Relaxed crystal structures

KCeTiO4 (P4/nmm), relaxed in r2SCAN+U:
{"group": "P4/nmm", "origin": 2, "cell": {"a": 3.824, "c": 13.462}, "sites": [["K", "2c", 0.25, 0.25, 0.0923], ["Ce", "2c", 0.25, 0.25, 0.3958], ["Ti", "2c", 0.25, 0.25, 0.7572], ["O", "2c", 0.25, 0.25, 0.5677], ["O", "2c", 0.25, 0.25, 0.8869], ["O", "4f", 0.75, 0.25, 0.2744]]}

KLaTi2O6 (P4/mmm), relaxed in r2SCAN+U:
{"group": "P4/mmm", "cell": {"a": 3.906, "c": 7.839}, "sites": [["La", "1a", 0, 0, 0], ["K", "1b", 0, 0, 0.5], ["Ti", "2h", 0.5, 0.5, 0.2571], ["O", "1c", 0.5, 0.5, 0], ["O", "1d", 0.5, 0.5, 0.5], ["O", "4i", 0, 0.5, 0.23]]}

KBiTi2O6 (Pmm2), relaxed in r2SCAN+U:
{"group": "Pmm2", "cell": {"a": 3.816, "b": 7.7, "c": 4.439}, "sites": [["Bi", "1a", 0, 0, 0.08], ["K", "1b", 0, 0.5, -0.0147], ["Ti", "2h", 0.5, 0.257, 0.4991], ["O", "1c", 0.5, 0, 0.361], ["O", "1d", 0.5, 0.5, 0.4497], ["O", "2g", 0, 0.2295, 0.3964], ["O", "2h", 0.5, 0.2341, 0.8901]]}

KTiSi2O6 (C2/c), relaxed in r2SCAN+U:
{"group": "C2/c", "cell": {"a": 9.778, "b": 9.245, "c": 5.351, "beta": 103.79}, "sites": [["K", "4e", 0, 0.3078, 0.25], ["Ti", "4e", 0, 0.8962, 0.25], ["Si", "8f", 0.286, 0.086, 0.2055], ["O", "8f", 0.1152, 0.0678, 0.131], ["O", "8f", 0.3547, 0.2437, 0.2637], ["O", "8f", 0.3435, 0.01, -0.0285]]}

KYTi2O6 (Pmc21), relaxed in r2SCAN+U:
{"group": "Pmc2_1", "cell": {"a": 7.756, "b": 5.421, "c": 5.51}, "sites": [["Y", "2a", 0, 0.745, 0.05], ["K", "2b", 0.5, 0.7485, -0.0134], ["Ti", "4c", 0.2534, 0.7597, 0.5107], ["O", "2a", 0, 0.8282, 0.4652], ["O", "2b", 0.5, 0.7223, 0.4976], ["O", "4c", 0.1937, 0.4655, 0.2702], ["O", "4c", 0.2531, 0.0399, 0.7013]]}

KScTi2O6 (Pmc21), relaxed in r2SCAN+U:
{"group": "Pmc2_1", "cell": {"a": 7.714, "b": 5.26, "c": 5.453}, "sites": [["Sc", "2a", 0, 0.7482, 0.06], ["K", "2b", 0.5, 0.7481, -0.0385], ["Ti", "4c", 0.2488, 0.7611, 0.4943], ["O", "2a", 0, 0.8571, 0.4357], ["O", "2b", 0.5, 0.7265, 0.4828], ["O", "4c", 0.1794, 0.4507, 0.2701], ["O", "4c", 0.2502, 0.0622, 0.6674]]}

KScTi2O6 (Pmc21), relaxed in r2SCAN:
{"group": "Pmc2_1", "cell": {"a": 7.701, "b": 5.261, "c": 5.457}, "sites": [["Sc", "2a", 0, 0.7483, 0.06], ["K", "2b", 0.5, 0.7468, -0.0381], ["Ti", "4c", 0.2488, 0.7619, 0.4962], ["O", "2a", 0, 0.857, 0.4342], ["O", "2b", 0.5, 0.7277, 0.4821], ["O", "4c", 0.1797, 0.4504, 0.2675], ["O", "4c", 0.2502, 0.0616, 0.6665]]}

KZrTi2O6 (P21), relaxed in r2SCAN+U:
{"group": "P2_1", "cell": {"a": 5.214, "b": 5.509, "c": 7.985, "beta": 89.28}, "sites": [["Zr", "2a", 0.7388, 0.06, 0.0002], ["K", "2a", 0.7479, 0.9532, 0.5028], ["Ti", "2a", 0.7625, 0.4791, 0.2504], ["Ti", "2a", 0.7675, 0.4801, 0.7443], ["O", "2a", 0.8764, 0.4277, 1.0019], ["O", "2a", 0.7288, 0.4828, 0.5172], ["O", "2a", 0.4458, 0.2772, 0.1702], ["O", "2a", 0.4596, 0.2857, 0.8379], ["O", "2a", 0.0755, 0.6572, 0.248], ["O", "2a", 0.0805, 0.6448, 0.7538]]}

KLuTi2O6 (Pmc21), relaxed in r2SCAN+U:
{"group": "Pmc2_1", "cell": {"a": 7.742, "b": 5.366, "c": 5.502}, "sites": [["Lu", "2a", 0, 0.7416, 0.053], ["K", "2b", 0.5, 0.7465, -0.0249], ["Ti", "4c", 0.2519, 0.7625, 0.5042], ["O", "2a", 0, 0.8409, 0.4528], ["O", "2b", 0.5, 0.724, 0.4913], ["O", "4c", 0.1876, 0.4583, 0.2686], ["O", "4c", 0.2537, 0.0498, 0.6861]]}

KInTi2O6 (Pmc21), relaxed in r2SCAN+U:
{"group": "Pmc2_1", "cell": {"a": 7.771, "b": 5.336, "c": 5.458}, "sites": [["In", "2a", 0, 0.7358, 0.05], ["K", "2b", 0.5, 0.7485, -0.0286], ["Ti", "4c", 0.2531, 0.7661, 0.5025], ["O", "2a", 0, 0.8621, 0.4463], ["O", "2b", 0.5, 0.7171, 0.4933], ["O", "4c", 0.1818, 0.4524, 0.2829], ["O", "4c", 0.2635, 0.047, 0.6943]]}

KHfTi2O6 (P21), relaxed in r2SCAN+U:
{"group": "P2_1", "cell": {"a": 5.192, "b": 5.496, "c": 7.992, "beta": 89.23}, "sites": [["Hf", "2a", 0.7381, 0.06, 0], ["K", "2a", 0.7475, 0.9522, 0.5031], ["Ti", "2a", 0.763, 0.4782, 0.2498], ["Ti", "2a", 0.7684, 0.4792, 0.745], ["O", "2a", 0.8811, 0.4241, 0.002], ["O", "2a", 0.7298, 0.4822, 0.5181], ["O", "2a", 0.4442, 0.2774, 0.1679], ["O", "2a", 0.4587, 0.2859, 0.8406], ["O", "2a", 0.0784, 0.6544, 0.2474], ["O", "2a", 0.084, 0.6414, 0.7545]]}

KScTi2O6 (Pc), relaxed in r2SCAN+U:
{"group": "Pc", "cell": {"a": 7.764, "b": 5.325, "c": 5.5, "beta": 89}, "sites": [["Sc", "2a", 0.035, 0.7652, 0.05], ["K", "2a", 0.5256, 0.7558, 0.9665], ["Ti", "2a", 0.2702, 0.7541, 0.4888], ["Ti", "2a", 0.7689, 0.7548, 0.4733], ["O", "2a", 0.0134, 0.8566, 0.4267], ["O", "2a", 0.5049, 0.7146, 0.4683], ["O", "2a", 0.1916, 0.4491, 0.2722], ["O", "2a", 0.2669, 0.0554, 0.6656], ["O", "2a", 0.8244, 0.5376, 0.1492], ["O", "2a", 0.752, 0.9813, 0.7121]]}

KLuTi2O6 (R-3), relaxed in r2SCAN+U:
{"group": "R-3", "cell": {"a": 5.305, "c": 32.132}, "sites": [["K", "6c", 0, 0, 0.3196], ["Lu", "6c", 0, 0, 0.1818], ["Ti", "6c", 0, 0, 0.085], ["Ti", "6c", 0, 0, 0.4265], ["O", "18f", 0.685, 0.9621, 0.1287], ["O", "18f", 0.3225, 0.0616, 0.3928]]}

KLuTi2O6 (R3), relaxed in r2SCAN+U:
{"group": "R3", "cell": {"a": 5.313, "c": 15.179}, "sites": [["K", "3a", 0, 0, 0.355], ["Lu", "3a", 0, 0, 0.6136], ["Ti", "3a", 0, 0, 0.1225], ["Ti", "3a", 0, 0, 0.8193], ["O", "9b", 0.3308, 0.0216, 0.2085], ["O", "9b", 0.6784, 0.8815, 0.7266]]}
